Relaxed point defects in HfO2 (Pca21)

Each is one defect in a periodic cell, named by the atoms that it adds and removes. Nearby atoms may have rearranged, and its site needn't be the most stable one. Unless it was free, the lattice is the bulk crystal's, which may come from another functional.

Te in place of one Hf atom (Hf31O64Te, charge -4), loosely relaxed in r2SCAN:
96
Lattice="10.4936 0 0 5.2468 -10.0611 0 5.2468 0 -10.1195" pbc="T T T"
Hf 15.889 -3.863 -10.087
Hf 10.602 -3.776 -10.094
Hf 13.309 -1.118 -10.109
Hf 13.208 -6.243 -10
Te 11.165 -8.141 -9.691
O 14.493 -9.887 -8.88
O 9.291 -4.879 -8.868
O 14.53 -4.885 -8.852
O 11.832 -0.207 -8.896
O 19.64 -9.97 -8.781
O 17.147 -5.241 -8.848
O 11.928 -5.108 -8.804
O 6.733 -0.511 -8.641
O 8.65 -2.273 -8.35
O 16.421 -7.921 -8.293
O 8.554 -7.198 -8.308
O 11.23 -2.835 -8.273
O 13.863 -2.252 -8.329
O 5.914 -2.956 -8.24
O 13.798 -7.157 -8.146
Hf 18.228 -8.938 -7.651
Hf 12.927 -8.956 -7.558
Hf 10.325 -6.242 -7.561
Hf 15.594 -6.211 -7.585
Hf 7.701 -3.871 -7.598
Hf 12.976 -3.849 -7.558
Hf 10.301 -1.187 -7.623
Hf 5.089 -1.15 -7.608
O 11.015 -8.207 -7.465
O 14.361 -9.917 -6.359
O 11.748 -0.233 -6.397
O 9.105 -9.876 -6.304
O 11.725 -5.251 -6.301
O 6.475 -5.241 -6.305
O 9.099 -4.849 -6.343
O 14.374 -4.82 -6.318
O 6.505 -0.289 -6.208
O 7.222 -7.912 -5.837
O 15.088 -7.188 -5.804
O 7.209 -2.889 -5.772
O 4.552 -2.19 -5.772
O 9.812 -2.188 -5.783
O 12.435 -2.879 -5.742
O 12.564 -7.969 -5.593
O 9.809 -7.1 -5.648
Hf 15.932 -8.912 -5.159
Hf 10.727 -8.839 -5.13
Hf 13.334 -6.201 -5.054
Hf 13.325 -1.176 -5.073
Hf 8.048 -6.22 -5.047
Hf 5.451 -3.852 -5.049
Hf 10.677 -3.865 -5.031
Hf 8.06 -1.18 -5.016
O 14.588 -9.878 -3.85
O 11.915 -0.177 -3.903
O 9.322 -9.869 -3.831
O 6.734 -5.163 -3.776
O 11.947 -5.194 -3.782
O 9.319 -4.841 -3.78
O 14.588 -4.84 -3.788
O 6.711 -0.144 -3.745
O 5.958 -7.869 -3.486
O 8.609 -7.223 -3.306
O 13.843 -7.191 -3.345
O 5.953 -2.79 -3.277
O 8.587 -2.201 -3.264
O 11.187 -7.862 -3.218
O 11.188 -2.834 -3.237
O 3.326 -2.149 -3.243
Hf 7.657 -8.908 -2.626
Hf 12.977 -8.817 -2.502
Hf 5.143 -6.266 -2.536
Hf 10.274 -6.218 -2.504
Hf 7.683 -3.823 -2.469
Hf 12.934 -3.823 -2.509
Hf 5.094 -1.11 -2.535
Hf 10.327 -1.114 -2.473
O 14.177 -10.029 -1.4
O 1.378 -0.3 -1.406
O 9.067 -9.755 -1.286
O 7.004 -7.469 -1.303
O 11.662 -5.214 -1.261
O 6.39 -0.14 -1.26
O 6.329 -5.055 -1.244
O 9.017 -4.843 -1.249
O 3.776 -4.696 -1.233
O 14.749 -7.137 -1.041
O 12.323 -7.862 -0.705
O 9.707 -7.184 -0.652
O 1.892 -2.87 -0.67
O 7.127 -2.783 -0.717
O 9.792 -2.197 -0.711
O 4.514 -2.082 -0.729
Hf 10.625 -8.886 -0.011
Hf 13.305 -6.181 -0.033
Hf 2.721 -1.107 -0.034

Te in place of one Hf atom (Hf31O64Te, charge -3, atomic moments summing to 0.7 μB), loosely relaxed in r2SCAN:
96
Lattice="10.4936 0 0 5.2468 -10.0611 0 5.2468 0 -10.1195" pbc="T T T"
Hf 13.233 -6.186 -10.059
Hf 15.898 -3.85 -10.091
Hf 10.63 -3.802 -10.102
Te 10.954 -8.142 -9.763
O 14.505 -9.875 -8.886
O 17.159 -5.237 -8.851
O 9.291 -4.869 -8.882
O 14.545 -4.886 -8.852
O 11.839 -0.206 -8.896
O 19.634 -9.956 -8.788
O 11.934 -5.127 -8.806
O 6.731 -0.395 -8.698
O 16.423 -7.909 -8.3
O 8.564 -7.207 -8.315
O 5.936 -2.917 -8.261
O 11.22 -2.839 -8.293
O 8.627 -2.238 -8.333
O 13.861 -2.248 -8.34
O 13.756 -7.205 -8.237
Hf 18.209 -8.938 -7.64
Hf 15.574 -6.218 -7.586
Hf 7.709 -3.865 -7.601
Hf 12.971 -3.842 -7.56
Hf 10.306 -1.179 -7.627
Hf 5.086 -1.133 -7.625
Hf 12.932 -8.964 -7.526
Hf 10.325 -6.25 -7.539
O 11.02 -8.211 -7.38
O 14.361 -9.91 -6.353
O 11.733 -0.217 -6.388
O 9.094 -9.877 -6.313
O 11.723 -5.261 -6.292
O 6.458 -5.238 -6.324
O 9.096 -4.854 -6.35
O 14.35 -4.838 -6.331
O 6.511 -0.316 -6.231
O 7.204 -7.903 -5.816
O 15.066 -7.188 -5.797
O 7.208 -2.904 -5.763
O 12.422 -2.876 -5.755
O 4.54 -2.187 -5.796
O 9.806 -2.187 -5.789
O 9.792 -7.088 -5.612
O 12.587 -7.995 -5.538
Hf 10.718 -8.842 -5.152
Hf 15.932 -8.897 -5.122
Hf 5.439 -3.839 -5.077
Hf 13.314 -1.171 -5.077
Hf 8.034 -6.214 -5.038
Hf 13.308 -6.196 -5.036
Hf 10.667 -3.86 -5.032
Hf 8.058 -1.189 -5.029
O 11.897 -0.172 -3.897
O 9.307 -9.863 -3.838
O 14.559 -9.854 -3.843
O 6.687 -5.172 -3.782
O 11.921 -5.193 -3.777
O 9.289 -4.824 -3.782
O 14.552 -4.816 -3.822
O 6.68 -0.173 -3.767
O 5.954 -7.853 -3.398
O 8.579 -7.195 -3.265
O 13.826 -7.149 -3.255
O 5.945 -2.814 -3.276
O 8.586 -2.188 -3.264
O 3.323 -2.145 -3.253
O 11.177 -7.875 -3.218
O 11.183 -2.831 -3.238
Hf 7.684 -8.93 -2.615
Hf 5.1 -6.182 -2.585
Hf 12.958 -8.857 -2.543
Hf 10.283 -6.219 -2.515
Hf 7.69 -3.819 -2.499
Hf 12.922 -3.812 -2.514
Hf 5.091 -1.118 -2.543
Hf 10.332 -1.102 -2.47
O 14.187 -10.013 -1.398
O 1.4 -0.327 -1.406
O 9.101 -9.784 -1.29
O 11.671 -5.211 -1.26
O 3.8 -4.754 -1.286
O 6.407 -0.145 -1.272
O 6.386 -5.133 -1.242
O 9.029 -4.827 -1.249
O 7.167 -7.654 -1.1
O 4.427 -7.104 -0.934
O 12.394 -7.87 -0.71
O 9.769 -7.16 -0.662
O 1.918 -2.892 -0.666
O 7.139 -2.806 -0.73
O 9.804 -2.183 -0.711
O 4.525 -2.12 -0.736
Hf 10.642 -8.877 -0.022
Hf 13.282 -6.165 -0.033
Hf 2.748 -1.119 -0.037
Hf 8.059 -1.121 -0.002

Te in place of one Hf atom (Hf31O64Te, charge -1, atomic moments summing to 0.8 μB), loosely relaxed in r2SCAN:
96
Lattice="10.4936 0 0 5.2468 -10.0611 0 5.2468 0 -10.1195" pbc="T T T"
Te 10.692 -8.632 -10.075
Hf 15.909 -3.84 -10.116
O 14.539 -9.88 -8.878
O 19.688 -9.903 -8.863
O 14.507 -4.852 -8.864
O 9.245 -4.826 -8.871
O 11.873 -0.201 -8.883
O 11.86 -5.29 -8.84
O 17.129 -5.222 -8.849
O 6.691 -0.151 -8.84
O 16.441 -7.885 -8.307
O 8.608 -7.211 -8.331
O 13.77 -7.218 -8.308
O 11.193 -2.887 -8.323
O 5.948 -2.849 -8.303
O 8.574 -2.166 -8.305
O 13.822 -2.202 -8.306
Hf 18.19 -8.904 -7.629
Hf 15.555 -6.205 -7.587
Hf 12.931 -3.866 -7.586
Hf 7.695 -3.847 -7.599
Hf 10.323 -1.184 -7.619
Hf 5.077 -1.134 -7.628
Hf 12.974 -8.912 -7.509
O 11.145 -8.01 -7.499
Hf 10.285 -6.202 -7.494
O 9.103 -9.849 -6.353
O 11.727 -0.192 -6.375
O 14.375 -9.891 -6.342
O 6.443 -5.216 -6.335
O 11.712 -5.229 -6.29
O 9.07 -4.845 -6.332
O 14.325 -4.836 -6.341
O 6.514 -0.279 -6.313
O 7.187 -7.889 -5.795
O 15.059 -7.182 -5.786
O 7.184 -2.89 -5.764
O 12.414 -2.858 -5.786
O 4.548 -2.153 -5.805
O 9.798 -2.181 -5.797
O 9.776 -7.098 -5.592
O 12.586 -8.003 -5.509
Hf 10.711 -8.842 -5.154
Hf 15.926 -8.892 -5.088
Hf 5.417 -3.829 -5.083
Hf 8.05 -1.182 -5.058
Hf 13.304 -1.156 -5.094
Hf 8.014 -6.2 -5.024
Hf 13.3 -6.192 -5.022
Hf 10.664 -3.844 -5.033
O 11.901 -0.162 -3.879
O 14.539 -9.857 -3.839
O 9.284 -9.842 -3.844
O 6.644 -5.187 -3.798
O 11.909 -5.201 -3.778
O 9.271 -4.823 -3.792
O 14.528 -4.815 -3.823
O 6.644 -0.198 -3.807
O 5.95 -7.875 -3.274
O 5.943 -2.842 -3.26
O 8.582 -2.186 -3.278
O 3.321 -2.148 -3.274
O 11.156 -7.893 -3.225
O 8.527 -7.164 -3.185
O 13.83 -7.156 -3.207
O 11.189 -2.842 -3.242
Hf 7.704 -8.932 -2.578
Hf 12.921 -8.88 -2.577
Hf 5.081 -6.164 -2.581
Hf 5.077 -1.134 -2.562
Hf 10.303 -6.208 -2.538
Hf 7.693 -3.833 -2.534
Hf 12.933 -3.818 -2.521
Hf 10.317 -1.131 -2.505
O 14.164 -10.016 -1.404
O 1.394 -0.363 -1.401
O 9.114 -9.823 -1.289
O 6.455 -5.212 -1.268
O 11.689 -5.217 -1.265
O 3.827 -4.805 -1.293
O 9.076 -4.81 -1.267
O 6.406 -0.175 -1.278
O 7.193 -7.869 -0.759
O 4.51 -7.074 -0.777
O 12.426 -7.887 -0.714
O 9.79 -7.165 -0.694
O 1.936 -2.904 -0.673
O 7.148 -2.867 -0.724
O 4.53 -2.163 -0.74
O 9.799 -2.168 -0.71
Hf 10.658 -8.881 -0.02
Hf 8.056 -6.158 -0.007
Hf 13.251 -6.161 -0.012
Hf 5.385 -3.86 -0.01
Hf 8.02 -1.169 -0.02
Hf 2.794 -1.144 -0.032

Te in place of one Hf atom (Hf31O64Te, charge +1, atomic moments summing to 0.9 μB), loosely relaxed in r2SCAN:
96
Lattice="10.4936 0 0 5.2468 -10.0611 0 5.2468 0 -10.1195" pbc="T T T"
Hf 15.913 -8.885 -10.117
Hf 13.315 -6.157 -10.096
Hf 18.499 -6.2 -10.09
Te 10.764 -8.805 -10.019
O 14.554 -9.873 -8.851
O 19.802 -9.852 -8.868
O 14.527 -4.836 -8.856
O 11.929 -0.168 -8.853
O 6.679 -0.125 -8.872
O 11.901 -5.214 -8.846
O 17.151 -5.206 -8.844
O 9.274 -4.817 -8.848
O 11.196 -7.868 -8.335
O 16.45 -7.867 -8.315
O 8.58 -7.19 -8.296
O 13.821 -7.193 -8.299
O 5.958 -2.838 -8.318
O 11.204 -2.847 -8.331
O 13.825 -2.153 -8.302
O 8.567 -2.147 -8.303
Hf 18.181 -8.865 -7.571
Hf 15.57 -6.194 -7.571
Hf 10.292 -6.143 -7.562
Hf 7.694 -3.839 -7.582
Hf 12.937 -3.839 -7.575
Hf 5.073 -1.19 -7.563
Hf 10.341 -1.175 -7.585
Hf 13.012 -8.883 -7.547
O 9.074 -9.872 -6.336
O 14.337 -9.873 -6.321
O 6.45 -5.21 -6.32
O 11.69 -5.198 -6.315
O 9.069 -4.838 -6.322
O 14.315 -4.84 -6.322
O 6.464 -0.177 -6.342
O 11.697 -0.176 -6.322
O 7.156 -7.883 -5.767
O 12.402 -7.873 -5.801
O 9.78 -7.201 -5.789
O 15.028 -7.206 -5.777
O 7.151 -2.852 -5.785
O 12.402 -2.844 -5.785
O 4.539 -2.17 -5.782
O 9.785 -2.177 -5.792
Hf 10.661 -8.884 -5.066
Hf 5.414 -3.856 -5.053
Hf 8.044 -1.182 -5.057
Hf 13.282 -1.17 -5.059
Hf 15.909 -8.886 -5.041
Hf 8.04 -6.206 -5.048
Hf 13.284 -6.199 -5.046
Hf 10.661 -3.842 -5.033
O 9.279 -9.871 -3.802
O 14.528 -9.88 -3.812
O 6.65 -5.228 -3.793
O 11.915 -5.216 -3.786
O 9.285 -4.858 -3.794
O 14.534 -4.845 -3.795
O 6.652 -0.196 -3.807
O 11.91 -0.19 -3.799
O 11.193 -7.885 -3.268
O 5.953 -2.865 -3.25
O 3.328 -2.179 -3.258
O 8.58 -2.198 -3.277
O 5.957 -7.902 -3.216
O 8.566 -7.209 -3.239
O 13.837 -7.212 -3.242
O 11.201 -2.861 -3.237
Hf 5.089 -6.197 -2.551
Hf 7.715 -8.915 -2.549
Hf 12.934 -8.897 -2.537
Hf 10.323 -6.21 -2.526
Hf 7.699 -3.865 -2.533
Hf 12.948 -3.859 -2.517
Hf 5.073 -1.178 -2.536
Hf 10.295 -1.174 -2.521
O 14.233 -9.96 -1.328
O 9.073 -9.882 -1.268
O 6.471 -5.242 -1.262
O 11.694 -5.224 -1.257
O 3.836 -4.896 -1.263
O 9.085 -4.832 -1.263
O 1.232 -0.215 -1.281
O 6.416 -0.186 -1.266
O 12.419 -7.884 -0.725
O 9.76 -7.211 -0.724
O 1.927 -2.87 -0.712
O 7.158 -2.867 -0.734
O 4.535 -2.196 -0.734
O 9.785 -2.179 -0.717
O 7.168 -7.926 -0.647
O 4.591 -7.187 -0.64
Hf 5.42 -3.871 -0.002
Hf 10.668 -3.848 -0.002
Hf 2.823 -1.194 -0.007
Hf 8.021 -1.183 -0.011

Te in place of one Hf atom (Hf31O64Te, charge +2), loosely relaxed in HSE06:
96
Lattice="10.4936 0 0 5.2468 -10.0611 0 5.2468 0 -10.1195" pbc="T T T"
Hf 15.922 -8.868 -10.086
Hf 18.486 -6.234 -10.053
Hf 13.336 -6.142 -10.074
Hf 10.687 -3.901 -10.107
Hf 8.138 -1.268 -10.059
Te 10.869 -8.818 -9.962
O 19.989 -9.827 -9.041
O 6.765 -0.04 -8.918
O 14.625 -9.907 -8.831
O 11.922 -5.203 -8.822
O 17.167 -5.198 -8.839
O 9.291 -4.832 -8.832
O 14.543 -4.821 -8.843
O 12.016 -0.122 -8.829
O 6.008 -2.802 -8.355
O 11.243 -2.823 -8.363
O 11.213 -7.854 -8.334
O 16.467 -7.83 -8.321
O 8.601 -7.193 -8.292
O 13.848 -7.191 -8.305
O 8.617 -2.174 -8.288
O 13.855 -2.121 -8.308
Hf 15.569 -6.178 -7.55
Hf 7.697 -3.852 -7.559
Hf 12.948 -3.816 -7.558
Hf 5.088 -1.209 -7.553
Hf 13.065 -8.858 -7.506
Hf 18.168 -8.812 -7.526
Hf 10.3 -6.131 -7.528
Hf 10.386 -1.183 -7.545
O 9.08 -9.878 -6.395
O 6.482 -0.166 -6.367
O 14.352 -9.883 -6.312
O 6.451 -5.199 -6.307
O 11.694 -5.177 -6.298
O 9.07 -4.845 -6.308
O 14.316 -4.836 -6.304
O 11.702 -0.156 -6.28
O 7.143 -7.866 -5.766
O 12.397 -7.856 -5.813
O 9.768 -7.212 -5.793
O 15.016 -7.221 -5.792
O 7.138 -2.843 -5.802
O 12.391 -2.815 -5.806
O 4.536 -2.167 -5.8
O 9.784 -2.186 -5.796
Hf 10.671 -8.885 -5.07
Hf 8.042 -1.185 -5.061
Hf 13.282 -1.16 -5.052
Hf 15.901 -8.88 -5.013
Hf 8.047 -6.202 -5.029
Hf 13.291 -6.195 -5.028
Hf 5.414 -3.845 -5.036
Hf 10.67 -3.833 -5.006
O 9.266 -9.863 -3.818
O 14.518 -9.89 -3.823
O 6.646 -5.228 -3.781
O 11.927 -5.212 -3.773
O 9.29 -4.876 -3.785
O 14.543 -4.859 -3.778
O 6.639 -0.203 -3.812
O 11.912 -0.208 -3.734
O 11.181 -7.876 -3.297
O 13.849 -7.235 -3.252
O 5.956 -2.862 -3.256
O 3.335 -2.208 -3.296
O 8.579 -2.232 -3.317
O 5.974 -7.881 -3.246
O 8.56 -7.216 -3.237
O 11.205 -2.866 -3.235
Hf 5.086 -6.212 -2.557
Hf 7.697 -8.892 -2.544
Hf 12.903 -8.901 -2.536
Hf 10.323 -6.217 -2.512
Hf 7.692 -3.872 -2.528
Hf 12.944 -3.866 -2.508
Hf 5.042 -1.19 -2.542
Hf 10.226 -1.191 -2.52
O 8.837 -0.012 -1.397
O 8.953 -9.958 -1.269
O 9.079 -4.845 -1.256
O 6.193 -10.051 -1.226
O 6.46 -5.279 -1.243
O 11.686 -5.207 -1.242
O 3.83 -5.005 -1.239
O 6.319 -0.178 -1.245
O 7.142 -2.883 -0.755
O 1.903 -2.814 -0.754
O 4.522 -2.262 -0.757
O 12.395 -7.868 -0.746
O 4.594 -7.452 -0.654
O 9.739 -7.239 -0.741
O 9.756 -2.214 -0.743
O 7.17 -7.919 -0.6
Hf 10.669 -3.839 -0.007
Hf 7.995 -1.213 -0.024

Te in place of one Hf atom (Hf31O64Te, charge +1, atomic moments summing to 0.9 μB), loosely relaxed in HSE06:
96
Lattice="10.4936 0 0 5.2468 -10.0611 0 5.2468 0 -10.1195" pbc="T T T"
Hf 15.916 -8.882 -10.111
Hf 13.32 -6.156 -10.087
Hf 18.503 -6.206 -10.082
Hf 10.673 -3.87 -10.117
Te 10.782 -8.803 -10.007
O 19.819 -9.849 -8.878
O 14.531 -4.84 -8.853
O 11.938 -0.159 -8.853
O 6.69 -0.103 -8.877
O 14.561 -9.878 -8.849
O 11.906 -5.206 -8.841
O 17.156 -5.2 -8.842
O 9.277 -4.82 -8.845
O 11.199 -7.858 -8.346
O 16.454 -7.859 -8.32
O 8.582 -7.189 -8.297
O 13.825 -7.197 -8.304
O 5.965 -2.827 -8.327
O 11.209 -2.84 -8.339
O 8.571 -2.153 -8.31
O 13.829 -2.155 -8.308
Hf 18.178 -8.859 -7.568
Hf 15.566 -6.195 -7.564
Hf 10.286 -6.14 -7.554
Hf 7.689 -3.835 -7.576
Hf 12.933 -3.835 -7.568
Hf 5.066 -1.189 -7.561
Hf 10.338 -1.176 -7.581
Hf 13.016 -8.88 -7.537
O 9.07 -9.877 -6.338
O 14.335 -9.879 -6.319
O 6.446 -5.204 -6.316
O 11.685 -5.191 -6.31
O 9.063 -4.844 -6.32
O 14.31 -4.845 -6.318
O 6.462 -0.17 -6.345
O 11.693 -0.169 -6.322
O 7.152 -7.876 -5.776
O 12.398 -7.865 -5.809
O 9.776 -7.207 -5.795
O 15.023 -7.213 -5.782
O 7.147 -2.846 -5.791
O 12.397 -2.836 -5.792
O 4.533 -2.175 -5.791
O 9.781 -2.183 -5.801
Hf 10.667 -8.883 -5.061
Hf 8.05 -1.185 -5.052
Hf 13.285 -1.171 -5.056
Hf 15.915 -8.884 -5.036
Hf 8.044 -6.209 -5.041
Hf 13.289 -6.199 -5.038
Hf 5.417 -3.853 -5.048
Hf 10.666 -3.839 -5.025
O 9.28 -9.875 -3.803
O 14.533 -9.886 -3.814
O 6.653 -5.225 -3.79
O 11.92 -5.21 -3.783
O 9.288 -4.865 -3.792
O 14.54 -4.852 -3.792
O 6.656 -0.192 -3.808
O 11.915 -0.184 -3.797
O 11.196 -7.879 -3.277
O 5.957 -2.86 -3.257
O 3.331 -2.186 -3.267
O 8.585 -2.208 -3.288
O 5.963 -7.895 -3.224
O 8.568 -7.216 -3.244
O 13.843 -7.22 -3.246
O 11.206 -2.855 -3.243
Hf 7.709 -8.917 -2.547
Hf 12.93 -8.9 -2.532
Hf 5.086 -6.2 -2.545
Hf 10.318 -6.213 -2.52
Hf 7.695 -3.863 -2.528
Hf 12.944 -3.859 -2.512
Hf 5.067 -1.181 -2.533
Hf 10.288 -1.174 -2.513
O 14.213 -9.983 -1.341
O 9.064 -9.889 -1.268
O 6.468 -5.241 -1.258
O 11.691 -5.22 -1.254
O 3.832 -4.911 -1.259
O 9.081 -4.839 -1.261
O 1.219 -0.202 -1.275
O 6.404 -0.179 -1.264
O 12.413 -7.877 -0.732
O 9.753 -7.217 -0.729
O 1.923 -2.865 -0.72
O 7.152 -2.861 -0.743
O 4.528 -2.205 -0.743
O 9.779 -2.19 -0.726
O 7.161 -7.925 -0.642
O 4.589 -7.213 -0.642
Hf 10.672 -3.846 0.001
Hf 2.828 -1.196 -0.003
Hf 8.025 -1.184 -0.011

Te in place of one Hf atom (Hf31O64Te), relaxed in HSE06:
96
Lattice="10.4936 0 0 5.2468 -10.0611 0 5.2468 0 -10.1195" pbc="T T T"
Hf 15.914 -8.885 -10.114
Hf 13.324 -6.162 -10.092
Hf 18.51 -6.185 -10.094
Hf 15.924 -3.851 -10.105
Hf 13.28 -1.176 -10.11
Te 10.739 -8.725 -10.03
O 14.542 -9.875 -8.852
O 11.889 -0.187 -8.864
O 19.709 -9.889 -8.799
O 11.902 -5.215 -8.845
O 17.153 -5.21 -8.834
O 14.534 -4.858 -8.848
O 9.272 -4.817 -8.846
O 6.696 -0.164 -8.835
O 16.454 -7.874 -8.312
O 11.2 -7.85 -8.335
O 8.584 -7.196 -8.303
O 13.822 -7.214 -8.306
O 11.203 -2.856 -8.328
O 5.951 -2.843 -8.307
O 8.575 -2.168 -8.302
O 13.828 -2.202 -8.307
Hf 12.995 -8.91 -7.553
Hf 18.181 -8.894 -7.586
Hf 15.565 -6.21 -7.564
Hf 10.275 -6.137 -7.554
Hf 12.932 -3.853 -7.567
Hf 7.681 -3.831 -7.577
Hf 5.055 -1.167 -7.581
Hf 10.321 -1.183 -7.596
O 9.074 -9.87 -6.298
O 14.333 -9.885 -6.324
O 6.439 -5.211 -6.312
O 11.678 -5.201 -6.305
O 14.305 -4.857 -6.317
O 9.058 -4.847 -6.318
O 6.451 -0.173 -6.326
O 11.698 -0.18 -6.344
O 7.157 -7.88 -5.774
O 12.401 -7.877 -5.797
O 9.782 -7.206 -5.791
O 15.025 -7.214 -5.774
O 7.154 -2.852 -5.78
O 12.401 -2.85 -5.782
O 4.536 -2.18 -5.791
O 9.788 -2.184 -5.796
Hf 10.666 -8.887 -5.054
Hf 5.417 -3.852 -5.051
Hf 13.293 -1.179 -5.056
Hf 15.924 -8.894 -5.047
Hf 8.044 -6.219 -5.036
Hf 13.288 -6.209 -5.034
Hf 10.665 -3.84 -5.022
Hf 8.057 -1.189 -5.045
O 9.288 -9.886 -3.786
O 14.542 -9.883 -3.816
O 6.661 -5.221 -3.788
O 11.92 -5.212 -3.781
O 9.292 -4.867 -3.79
O 14.541 -4.851 -3.796
O 6.663 -0.195 -3.8
O 11.916 -0.166 -3.844
O 11.198 -7.882 -3.266
O 5.957 -2.86 -3.255
O 3.333 -2.184 -3.26
O 8.595 -2.215 -3.293
O 5.957 -7.898 -3.211
O 8.577 -7.224 -3.244
O 13.84 -7.212 -3.232
O 11.205 -2.855 -3.238
Hf 7.707 -8.945 -2.539
Hf 12.935 -8.907 -2.53
Hf 5.086 -6.189 -2.538
Hf 10.317 -6.215 -2.518
Hf 7.699 -3.856 -2.526
Hf 12.941 -3.852 -2.507
Hf 5.077 -1.177 -2.52
Hf 10.315 -1.163 -2.492
O 14.2 -10.017 -1.361
O 1.363 -0.339 -1.365
O 9.11 -9.852 -1.257
O 6.472 -5.221 -1.262
O 11.696 -5.229 -1.255
O 3.832 -4.851 -1.269
O 9.083 -4.834 -1.261
O 6.414 -0.172 -1.264
O 7.179 -7.901 -0.674
O 12.436 -7.886 -0.72
O 9.78 -7.196 -0.718
O 1.94 -2.907 -0.682
O 7.153 -2.854 -0.74
O 4.534 -2.183 -0.734
O 9.797 -2.188 -0.709
O 4.59 -7.092 -0.635
Hf 5.422 -3.86 0
Hf 2.8 -1.171 -0.018

Te in place of one Hf atom (Hf31O64Te, charge -1, atomic moments summing to 0.8 μB), relaxed in HSE06:
96
Lattice="10.4936 0 0 5.2468 -10.0611 0 5.2468 0 -10.1195" pbc="T T T"
Te 10.697 -8.631 -10.076
Hf 13.307 -6.156 -10.117
Hf 15.914 -3.839 -10.111
O 14.543 -9.886 -8.878
O 19.68 -9.91 -8.856
O 14.512 -4.857 -8.862
O 9.248 -4.828 -8.87
O 11.872 -0.196 -8.883
O 11.868 -5.278 -8.838
O 17.135 -5.215 -8.846
O 6.696 -0.146 -8.838
O 16.446 -7.878 -8.315
O 8.611 -7.214 -8.337
O 13.778 -7.222 -8.316
O 11.197 -2.88 -8.33
O 5.953 -2.841 -8.312
O 8.578 -2.173 -8.31
O 13.828 -2.211 -8.314
Hf 18.188 -8.904 -7.628
Hf 15.554 -6.206 -7.581
Hf 12.928 -3.863 -7.58
Hf 7.69 -3.843 -7.594
Hf 10.318 -1.184 -7.615
Hf 5.072 -1.13 -7.627
Hf 12.971 -8.908 -7.507
O 11.158 -7.99 -7.532
Hf 10.281 -6.198 -7.492
O 11.726 -0.187 -6.373
O 14.374 -9.894 -6.338
O 9.104 -9.849 -6.349
O 6.437 -5.21 -6.332
O 11.706 -5.223 -6.287
O 9.062 -4.849 -6.329
O 14.321 -4.841 -6.338
O 6.511 -0.269 -6.311
O 7.184 -7.883 -5.802
O 15.055 -7.187 -5.792
O 7.181 -2.881 -5.772
O 12.41 -2.851 -5.791
O 4.545 -2.157 -5.812
O 9.795 -2.187 -5.804
O 9.776 -7.106 -5.605
O 12.578 -7.996 -5.518
Hf 15.932 -8.89 -5.083
Hf 10.716 -8.843 -5.144
Hf 5.422 -3.825 -5.079
Hf 8.057 -1.181 -5.056
Hf 13.31 -1.157 -5.091
Hf 8.018 -6.204 -5.02
Hf 13.305 -6.192 -5.018
Hf 10.668 -3.842 -5.027
O 11.909 -0.155 -3.879
O 14.544 -9.862 -3.836
O 9.286 -9.849 -3.838
O 6.646 -5.184 -3.795
O 11.914 -5.197 -3.775
O 9.275 -4.831 -3.789
O 14.534 -4.82 -3.821
O 6.648 -0.195 -3.803
O 5.954 -7.871 -3.275
O 5.947 -2.836 -3.267
O 3.325 -2.156 -3.282
O 8.586 -2.196 -3.288
O 11.159 -7.888 -3.23
O 8.529 -7.17 -3.188
O 13.835 -7.162 -3.213
O 11.193 -2.838 -3.248
Hf 7.699 -8.935 -2.574
Hf 12.917 -8.879 -2.57
Hf 5.08 -6.164 -2.577
Hf 5.072 -1.138 -2.556
Hf 10.299 -6.209 -2.533
Hf 7.689 -3.832 -2.531
Hf 12.93 -3.818 -2.516
Hf 10.309 -1.136 -2.501
O 14.158 -10.026 -1.404
O 1.393 -0.363 -1.403
O 9.11 -9.824 -1.284
O 6.452 -5.21 -1.265
O 11.687 -5.216 -1.262
O 3.824 -4.815 -1.291
O 9.072 -4.816 -1.265
O 6.401 -0.167 -1.278
O 4.514 -7.09 -0.775
O 7.17 -7.871 -0.745
O 12.424 -7.882 -0.719
O 9.779 -7.171 -0.701
O 1.933 -2.902 -0.681
O 7.143 -2.86 -0.734
O 4.526 -2.169 -0.748
O 9.795 -2.175 -0.717
Hf 10.659 -8.88 -0.015
Hf 13.254 -6.162 -0.004
Hf 5.391 -3.859 -0.007
Hf 8.022 -1.171 -0.013
Hf 2.796 -1.144 -0.028
